Relaxed structures from a DFT study of Te on Si's site at the Frank partial of interstitial type in Si (Fd-3m)

They can include metastable forms and reference structures, such as a clean host or a free molecule. Learned potentials proposed many of the starting structures, and made any amorphous part.

The defect in the dipole's cell (Si623Te), relaxed in r2SCAN:
624
Lattice="20.0514 -20.3168 -0.0005 20.2121 20.3168 -0.0013 0 0 15.3992" pbc="T T T"
Si 25.35 -12.415 0.012
Si 25.36 -10.077 0.042
Si 18.643 -9.765 0.019
Si 14.119 -9.157 0.011
Si 20.89 -9.023 0.032
Si 14.137 -6.766 0.045
Si 29.927 -6.698 0.034
Si 27.558 0.309 0.041
Si 25.571 6.791 0.047
Si 18.798 9.02 0.034
Si 25.582 9.186 0.007
Si 21.045 9.772 0.017
Si 14.32 10.054 0.049
Si 14.328 12.401 0.017
Si 27.647 -9.563 0.076
Si 27.64 -7.192 0.077
Si 20.912 -6.673 0.063
Si 23.188 -5.998 0.074
Si 16.374 -5.896 0.064
Si 23.226 -3.621 0.102
Si 16.391 -3.517 0.111
Si 25.51 -2.939 0.111
Si 11.802 -2.81 0.12
Si 18.671 -2.738 0.115
Si 21.052 2.749 0.116
Si 27.883 2.842 0.095
Si 23.332 3.53 0.111
Si 16.458 3.601 0.129
Si 23.338 5.912 0.062
Si 16.499 5.977 0.089
Si 9.779 6.548 0.12
Si 18.777 6.668 0.07
Si 12.045 7.125 0.103
Si 12.041 9.503 0.077
Si 25.386 -0.512 0.172
Si 18.729 -0.365 0.18
Si 21.01 0.376 0.176
Si 14.171 2.888 0.157
Si 9.759 4.154 0.17
Si 14.181 0.469 0.272
Si 11.918 -0.297 0.424
Si 8.292 -1.338 1.477
Si 6.003 -1.136 1.606
Si 31.23 1.361 1.625
Si 5.948 1.125 1.663
Si 33.542 1.166 1.709
Si 22.067 18.35 1.746
Si 19.732 -19.148 1.77
Si 6.38 -4.761 1.847
Si 8.501 -3.631 1.845
Si 35.715 -1.918 1.807
Si 33.571 -1.095 1.789
Si 3.837 1.951 1.752
Si 37.797 1.978 1.76
Si 22.119 16.009 1.843
Si 19.917 19.158 1.772
Si 24.114 -16.067 1.877
Si 17.551 -15.998 1.858
Si 19.745 -15.212 1.869
Si 26.439 -13.263 1.939
Si 13.08 -13.188 1.887
Si 19.742 -12.884 1.905
Si 15.265 -12.221 1.902
Si 21.974 -12.167 1.921
Si 15.276 -9.864 1.933
Si 10.812 -9.56 1.901
Si 17.506 -9.014 1.949
Si 10.856 -7.183 1.893
Si 33.309 -4.717 1.905
Si 35.601 -4.232 1.877
Si 28.848 -3.644 1.931
Te 28.68 -1.092 1.933
Si 31.18 3.684 1.873
Si 6.359 4.73 1.899
Si 33.303 4.805 1.863
Si 28.85 7.233 1.901
Si 22.196 9.033 1.944
Si 28.888 9.61 1.898
Si 24.423 9.895 1.927
Si 17.698 12.155 1.918
Si 24.428 12.252 1.891
Si 19.932 12.885 1.9
Si 26.61 13.232 1.872
Si 13.238 13.266 1.941
Si 19.924 15.217 1.862
Si 28.738 -10.46 2.012
Si 21.989 -9.838 1.955
Si 24.259 -9.234 1.971
Si 30.999 -7.531 1.998
Si 24.262 -6.885 1.996
Si 17.526 -6.652 1.985
Si 26.533 -6.315 2.01
Si 12.981 -6.025 1.973
Si 19.79 -5.879 1.997
Si 26.544 -3.938 2.026
Si 12.972 -3.59 2.034
Si 19.831 -3.515 2.034
Si 22.125 -2.786 2.044
Si 15.235 -2.735 2.043
Si 24.505 2.743 2.038
Si 19.896 3.528 2.036
Si 19.922 5.892 1.997
Si 26.739 6.05 1.973
Si 13.111 6.196 2.033
Si 22.185 6.67 1.982
Si 15.39 6.823 2.01
Si 8.693 7.48 2.03
Si 15.408 9.187 1.976
Si 17.682 9.819 1.955
Si 10.956 10.414 2.006
Si 22.181 -0.409 2.106
Si 17.584 0.421 2.111
Si 17.606 2.797 2.055
Si 10.794 3.149 2.13
Si 26.767 3.605 2.052
Si 13.074 3.791 2.072
Si 15.315 -0.341 2.169
Si 24.473 0.343 2.164
Si 10.876 0.713 2.425
Si 8.822 -0.07 3.339
Si 5.02 -1.924 3.552
Si 7.148 1.592 3.582
Si 34.638 1.956 3.6
Si 20.747 -18.345 3.698
Si 32.301 -1.486 3.714
Si 2.863 -1.159 3.66
Si 36.807 -1.137 3.69
Si 30.648 0.349 3.665
Si 2.833 1.153 3.676
Si 36.791 1.178 3.673
Si 18.896 18.357 3.696
Si 20.825 -16.004 3.788
Si 23.043 -15.271 3.805
Si 16.463 -15.22 3.788
Si 23.073 -12.959 3.843
Si 16.432 -12.897 3.823
Si 18.645 -12.094 3.835
Si 11.963 -10.204 3.83
Si 9.707 -6.532 3.809
Si 5.174 -4.212 3.762
Si 9.726 -4.143 3.793
Si 32.221 -3.823 3.819
Si 7.443 3.876 3.821
Si 34.504 4.248 3.782
Si 30.016 4.258 3.836
Si 30.006 6.624 3.828
Si 32.14 7.757 3.819
Si 27.741 10.263 3.824
Si 21.046 12.113 3.827
Si 27.783 12.626 3.801
Si 23.258 12.924 3.811
Si 16.605 12.962 3.837
Si 23.218 15.245 3.772
Si 16.627 15.278 3.799
Si 18.844 16.014 3.781
Si 25.353 -12.409 3.866
Si 25.366 -10.068 3.897
Si 18.654 -9.752 3.871
Si 27.652 -9.549 3.937
Si 14.125 -9.148 3.862
Si 20.903 -9.006 3.884
Si 27.641 -7.173 3.944
Si 14.14 -6.76 3.895
Si 20.937 -6.651 3.917
Si 29.91 -6.61 3.94
Si 23.22 -5.964 3.927
Si 16.377 -5.892 3.914
Si 23.34 5.912 3.907
Si 16.499 5.977 3.938
Si 18.778 6.668 3.918
Si 25.572 6.795 3.891
Si 18.798 9.02 3.882
Si 25.583 9.188 3.853
Si 12.039 9.507 3.932
Si 21.046 9.772 3.865
Si 14.319 10.055 3.897
Si 14.327 12.401 3.862
Si 29.928 -4.222 3.972
Si 23.3 -3.577 3.954
Si 16.394 -3.514 3.959
Si 25.611 -2.869 3.964
Si 11.802 -2.81 3.969
Si 18.676 -2.735 3.962
Si 18.737 -0.364 4.023
Si 25.817 -0.422 4.041
Si 21.021 0.376 4.014
Si 21.058 2.749 3.96
Si 14.171 2.889 4.006
Si 27.98 2.939 4.019
Si 23.339 3.53 3.951
Si 16.459 3.601 3.977
Si 9.757 4.155 4.021
Si 9.778 6.55 3.971
Si 12.043 7.128 3.954
Si 14.181 0.469 4.12
Si 11.917 -0.297 4.274
Si 28.275 0.476 4.332
Si 8.288 -1.337 5.326
Si 5.999 -1.136 5.455
Si 33.686 -1.095 5.55
Si 5.944 1.125 5.512
Si 31.543 1.508 5.504
Si 19.735 -19.146 5.62
Si 35.799 -1.938 5.608
Si 33.783 1.168 5.558
Si 3.833 1.951 5.601
Si 37.802 1.985 5.611
Si 22.065 18.351 5.594
Si 19.915 19.159 5.617
Si 24.114 -16.067 5.727
Si 17.558 -15.99 5.707
Si 19.754 -15.202 5.718
Si 13.103 -13.16 5.744
Si 10.856 -7.181 5.745
Si 6.379 -4.76 5.696
Si 33.31 -4.716 5.739
Si 35.609 -4.242 5.721
Si 8.5 -3.63 5.694
Si 6.359 4.731 5.75
Si 33.344 4.842 5.73
Si 24.427 12.253 5.739
Si 19.932 12.885 5.747
Si 26.61 13.233 5.721
Si 19.925 15.217 5.708
Si 22.12 16.01 5.691
Si 26.441 -13.262 5.79
Si 19.755 -12.87 5.755
Si 15.283 -12.204 5.756
Si 21.99 -12.145 5.77
Si 15.285 -9.852 5.785
Si 22.014 -9.809 5.805
Si 10.812 -9.556 5.754
Si 24.29 -9.185 5.822
Si 17.512 -9.005 5.799
Si 17.532 -6.644 5.834
Si 12.981 -6.024 5.824
Si 19.796 -5.872 5.844
Si 31.227 3.773 5.761
Si 19.923 5.893 5.844
Si 26.722 6.085 5.833
Si 22.185 6.67 5.828
Si 28.842 7.249 5.76
Si 22.197 9.033 5.792
Si 15.409 9.188 5.824
Si 28.886 9.621 5.756
Si 17.683 9.82 5.803
Si 24.423 9.896 5.775
Si 17.698 12.156 5.764
Si 13.242 13.268 5.781
Si 28.74 -10.458 5.866
Si 30.998 -7.518 5.858
Si 24.317 -6.819 5.85
Si 26.599 -6.205 5.87
Si 26.646 -3.793 5.898
Si 12.972 -3.59 5.884
Si 19.841 -3.508 5.876
Si 28.915 -3.135 5.933
Si 22.139 -2.779 5.879
Si 15.236 -2.735 5.891
Si 22.217 -0.402 5.916
Si 24.525 0.353 5.925
Si 17.608 2.797 5.902
Si 24.503 2.756 5.879
Si 19.898 3.528 5.88
Si 26.739 3.66 5.9
Si 13.073 3.791 5.921
Si 13.111 6.196 5.882
Si 15.389 6.824 5.859
Si 8.694 7.482 5.882
Si 10.956 10.423 5.859
Si 15.317 -0.342 6.014
Si 17.587 0.421 5.953
Si 10.793 3.148 5.979
Si 28.902 -0.691 6.342
Si 10.871 0.713 6.274
Si 8.817 -0.07 7.189
Si 30.92 0.127 7.266
Si 5.017 -1.923 7.403
Si 7.141 1.592 7.434
Si 32.557 -1.561 7.507
Si 2.86 -1.159 7.511
Si 36.814 -1.141 7.536
Si 2.833 1.153 7.527
Si 34.716 1.964 7.496
Si 18.902 18.355 7.546
Si 20.747 -18.344 7.552
Si 20.828 -16.001 7.639
Si 16.482 -15.213 7.644
Si 5.174 -4.211 7.612
Si 9.724 -4.141 7.643
Si 36.848 1.173 7.553
Si 34.53 4.254 7.643
Si 23.218 15.246 7.621
Si 16.633 15.274 7.648
Si 18.85 16.012 7.63
Si 23.045 -15.266 7.654
Si 23.078 -12.953 7.692
Si 16.442 -12.892 7.676
Si 25.358 -12.398 7.714
Si 18.653 -12.091 7.686
Si 11.958 -10.212 7.682
Si 25.375 -10.054 7.745
Si 18.657 -9.751 7.72
Si 14.122 -9.152 7.712
Si 20.905 -9.006 7.733
Si 14.139 -6.762 7.745
Si 9.706 -6.528 7.66
Si 32.253 -3.855 7.671
Si 7.443 3.875 7.671
Si 29.966 4.221 7.684
Si 29.984 6.601 7.682
Si 25.56 6.814 7.749
Si 32.128 7.744 7.668
Si 18.798 9.02 7.73
Si 25.576 9.202 7.71
Si 21.046 9.773 7.713
Si 14.321 10.055 7.745
Si 27.736 10.272 7.679
Si 21.046 12.114 7.675
Si 14.33 12.402 7.707
Si 27.78 12.632 7.654
Si 23.258 12.925 7.66
Si 16.608 12.96 7.687
Si 27.66 -9.529 7.784
Si 27.66 -7.145 7.791
Si 20.932 -6.655 7.766
Si 29.922 -6.563 7.789
Si 23.211 -5.968 7.777
Si 16.377 -5.893 7.762
Si 29.945 -4.162 7.819
Si 23.261 -3.59 7.809
Si 16.395 -3.514 7.806
Si 25.547 -2.879 7.828
Si 11.8 -2.81 7.818
Si 18.678 -2.735 7.805
Si 21.036 0.377 7.837
Si 21.055 2.751 7.806
Si 27.908 2.856 7.824
Si 23.332 3.532 7.795
Si 16.458 3.601 7.823
Si 23.335 5.916 7.757
Si 16.499 5.977 7.785
Si 9.779 6.548 7.821
Si 18.778 6.669 7.765
Si 12.044 7.128 7.803
Si 12.041 9.508 7.78
Si 25.549 -0.453 7.934
Si 18.745 -0.364 7.859
Si 14.171 2.886 7.852
Si 9.758 4.154 7.871
Si 14.178 0.467 7.964
Si 11.915 -0.298 8.12
Si 27.799 0.328 8.122
Si 8.282 -1.337 9.178
Si 31.406 1.376 9.245
Si 5.992 -1.136 9.308
Si 33.746 -1.1 9.437
Si 5.939 1.125 9.365
Si 33.691 1.162 9.37
Si 22.065 18.349 9.447
Si 19.756 -19.149 9.486
Si 6.378 -4.757 9.549
Si 8.499 -3.629 9.546
Si 35.846 -1.943 9.48
Si 3.827 1.951 9.457
Si 37.831 1.984 9.488
Si 22.122 16.008 9.542
Si 19.915 19.157 9.473
Si 24.113 -16.067 9.577
Si 17.567 -15.99 9.563
Si 19.76 -15.202 9.571
Si 26.441 -13.26 9.638
Si 13.086 -13.19 9.588
Si 19.758 -12.87 9.607
Si 15.27 -12.221 9.603
Si 21.992 -12.145 9.621
Si 15.277 -9.865 9.633
Si 10.809 -9.557 9.604
Si 17.506 -9.013 9.648
Si 10.855 -7.181 9.594
Si 33.329 -4.731 9.593
Si 35.622 -4.244 9.575
Si 31.199 3.677 9.569
Si 6.359 4.732 9.598
Si 33.317 4.802 9.569
Si 28.834 7.245 9.61
Si 22.193 9.036 9.643
Si 28.883 9.619 9.605
Si 24.417 9.903 9.629
Si 17.701 12.153 9.614
Si 24.423 12.259 9.593
Si 19.934 12.884 9.598
Si 26.607 13.236 9.574
Si 13.251 13.258 9.635
Si 19.928 15.216 9.56
Si 28.742 -10.454 9.71
Si 22.014 -9.81 9.655
Si 24.289 -9.186 9.671
Si 31.003 -7.507 9.697
Si 24.312 -6.822 9.699
Si 17.524 -6.653 9.683
Si 26.593 -6.206 9.716
Si 12.98 -6.024 9.672
Si 19.786 -5.88 9.693
Si 26.631 -3.795 9.742
Si 12.971 -3.59 9.732
Si 19.82 -3.517 9.729
Si 22.108 -2.787 9.735
Si 15.234 -2.736 9.738
Si 17.602 2.797 9.749
Si 24.476 2.754 9.733
Si 19.89 3.529 9.726
Si 26.731 3.63 9.732
Si 19.919 5.894 9.693
Si 26.719 6.068 9.673
Si 13.115 6.189 9.727
Si 22.179 6.672 9.677
Si 15.392 6.821 9.707
Si 8.695 7.484 9.729
Si 15.411 9.186 9.671
Si 17.685 9.817 9.653
Si 10.957 10.429 9.702
Si 28.909 -3.15 9.776
Si 22.135 -0.409 9.788
Si 17.581 0.421 9.79
Si 24.399 0.354 9.827
Si 10.794 3.146 9.828
Si 13.076 3.785 9.768
Si 15.313 -0.342 9.857
Si 28.84 -0.703 10.08
Si 10.877 0.711 10.123
Si 8.822 -0.07 11.037
Si 30.852 0.093 11.089
Si 5.01 -1.922 11.258
Si 32.52 -1.576 11.339
Si 7.147 1.592 11.28
Si 34.645 1.947 11.323
Si 20.747 -18.347 11.421
Si 2.85 -1.16 11.369
Si 36.826 -1.14 11.411
Si 2.832 1.152 11.388
Si 36.798 1.173 11.39
Si 18.911 18.355 11.412
Si 20.828 -16.004 11.492
Si 23.045 -15.269 11.505
Si 16.468 -15.224 11.491
Si 23.077 -12.956 11.543
Si 16.432 -12.902 11.524
Si 18.645 -12.098 11.534
Si 11.955 -10.22 11.528
Si 9.706 -6.529 11.509
Si 5.172 -4.21 11.465
Si 9.726 -4.142 11.492
Si 32.247 -3.872 11.514
Si 7.443 3.875 11.519
Si 29.969 4.186 11.509
Si 34.512 4.241 11.487
Si 29.988 6.576 11.517
Si 32.124 7.734 11.513
Si 27.735 10.269 11.528
Si 21.044 12.114 11.529
Si 27.78 12.63 11.504
Si 23.255 12.927 11.515
Si 16.613 12.956 11.538
Si 23.216 15.248 11.476
Si 16.64 15.27 11.501
Si 18.853 16.012 11.483
Si 25.356 -12.403 11.564
Si 25.372 -10.061 11.593
Si 18.65 -9.758 11.569
Si 27.657 -9.538 11.63
Si 14.117 -9.158 11.56
Si 20.898 -9.013 11.582
Si 27.654 -7.157 11.634
Si 14.135 -6.767 11.594
Si 20.923 -6.662 11.615
Si 29.919 -6.584 11.631
Si 23.202 -5.977 11.626
Si 16.369 -5.898 11.611
Si 23.311 3.535 11.647
Si 23.327 5.917 11.607
Si 16.499 5.977 11.637
Si 18.778 6.668 11.619
Si 25.558 6.802 11.591
Si 12.047 7.116 11.644
Si 18.797 9.02 11.583
Si 25.576 9.194 11.556
Si 12.046 9.49 11.613
Si 21.045 9.772 11.566
Si 14.324 10.049 11.595
Si 14.337 12.394 11.559
Si 29.937 -4.186 11.657
Si 23.243 -3.601 11.657
Si 16.384 -3.519 11.657
Si 25.528 -2.891 11.672
Si 11.803 -2.81 11.669
Si 18.661 -2.74 11.657
Si 18.7 -0.368 11.712
Si 20.964 0.377 11.693
Si 21.035 2.75 11.658
Si 27.9 2.839 11.657
Si 14.173 2.887 11.705
Si 16.46 3.6 11.675
Si 9.758 4.151 11.718
Si 9.779 6.545 11.667
Si 25.515 -0.466 11.778
Si 14.186 0.468 11.817
Si 27.777 0.31 11.894
Si 11.921 -0.298 11.971
Si 8.29 -1.337 13.025
Si 31.359 1.359 13.095
Si 6.001 -1.136 13.155
Si 5.952 1.125 13.215
Si 33.647 1.154 13.22
Si 19.712 -19.149 13.338
Si 35.803 -1.941 13.33
Si 33.689 -1.109 13.29
Si 3.842 1.95 13.305
Si 37.772 1.976 13.34
Si 22.054 18.352 13.31
Si 19.9 19.157 13.343
Si 24.114 -16.068 13.426
Si 17.553 -15.997 13.412
Si 19.749 -15.209 13.42
Si 13.081 -13.196 13.435
Si 10.855 -7.185 13.443
Si 6.379 -4.758 13.398
Si 33.328 -4.739 13.439
Si 35.619 -4.247 13.421
Si 8.501 -3.63 13.395
Si 31.191 3.665 13.41
Si 6.359 4.728 13.448
Si 33.307 4.796 13.415
Si 28.838 7.228 13.448
Si 28.884 9.606 13.448
Si 24.426 12.252 13.442
Si 26.608 13.235 13.423
Si 19.925 15.218 13.415
Si 22.118 16.011 13.396
Si 26.439 -13.266 13.486
Si 19.749 -12.877 13.456
Si 15.264 -12.226 13.45
Si 21.984 -12.154 13.47
Si 15.272 -9.87 13.482
Si 22.005 -9.819 13.504
Si 10.808 -9.563 13.451
Si 24.281 -9.2 13.519
Si 17.5 -9.019 13.496
Si 31.014 -7.572 13.511
Si 24.301 -6.837 13.545
Si 17.516 -6.658 13.532
Si 12.98 -6.027 13.523
Si 19.777 -5.888 13.542
Si 19.921 5.893 13.548
Si 26.717 6.06 13.516
Si 22.182 6.67 13.533
Si 22.194 9.033 13.495
Si 15.409 9.187 13.526
Si 17.683 9.819 13.506
Si 24.421 9.895 13.48
Si 10.963 10.386 13.535
Si 17.698 12.156 13.471
Si 19.932 12.886 13.452
Si 13.25 13.249 13.482
Si 28.74 -10.468 13.555
Si 26.583 -6.232 13.561
Si 26.615 -3.825 13.578
Si 12.971 -3.592 13.584
Si 19.808 -3.525 13.578
Si 28.893 -3.193 13.599
Si 22.091 -2.798 13.582
Si 15.234 -2.736 13.593
Si 22.078 -0.42 13.619
Si 24.318 0.345 13.639
Si 24.457 2.746 13.577
Si 17.604 2.797 13.605
Si 19.893 3.528 13.587
Si 26.714 3.619 13.563
Si 13.075 3.789 13.62
Si 13.113 6.194 13.58
Si 15.391 6.822 13.56
Si 8.693 7.474 13.576
Si 15.314 -0.342 13.718
Si 17.582 0.421 13.66
Si 10.794 3.148 13.679
Si 28.835 -0.725 13.823
Si 10.879 0.712 13.973
Si 8.825 -0.072 14.887
Si 30.78 0.103 14.967
Si 5.023 -1.923 15.103
Si 7.152 1.592 15.133
Si 32.454 -1.569 15.2
Si 2.867 -1.159 15.214
Si 2.836 1.153 15.227
Si 34.568 1.934 15.199
Si 20.749 -18.347 15.252
Si 20.824 -16.007 15.34
Si 16.457 -15.23 15.339
Si 5.174 -4.211 15.314
Si 9.726 -4.143 15.342
Si 36.762 -1.143 15.279
Si 36.738 1.171 15.253
Si 34.498 4.234 15.335
Si 23.218 15.245 15.324
Si 18.843 16.015 15.336
Si 18.864 18.36 15.272
Si 23.041 -15.274 15.354
Si 23.07 -12.963 15.391
Si 16.424 -12.907 15.372
Si 18.637 -12.105 15.383
Si 11.956 -10.219 15.377
Si 9.707 -6.532 15.358
Si 29.965 -4.348 15.393
Si 32.245 -3.881 15.358
Si 7.445 3.876 15.37
Si 29.972 4.184 15.353
Si 29.988 6.576 15.363
Si 32.124 7.735 15.36
Si 27.739 10.263 15.373
Si 21.046 12.113 15.378
Si 27.782 12.626 15.351
Si 23.257 12.925 15.363
Si 16.605 12.963 15.393
Si 16.628 15.279 15.357
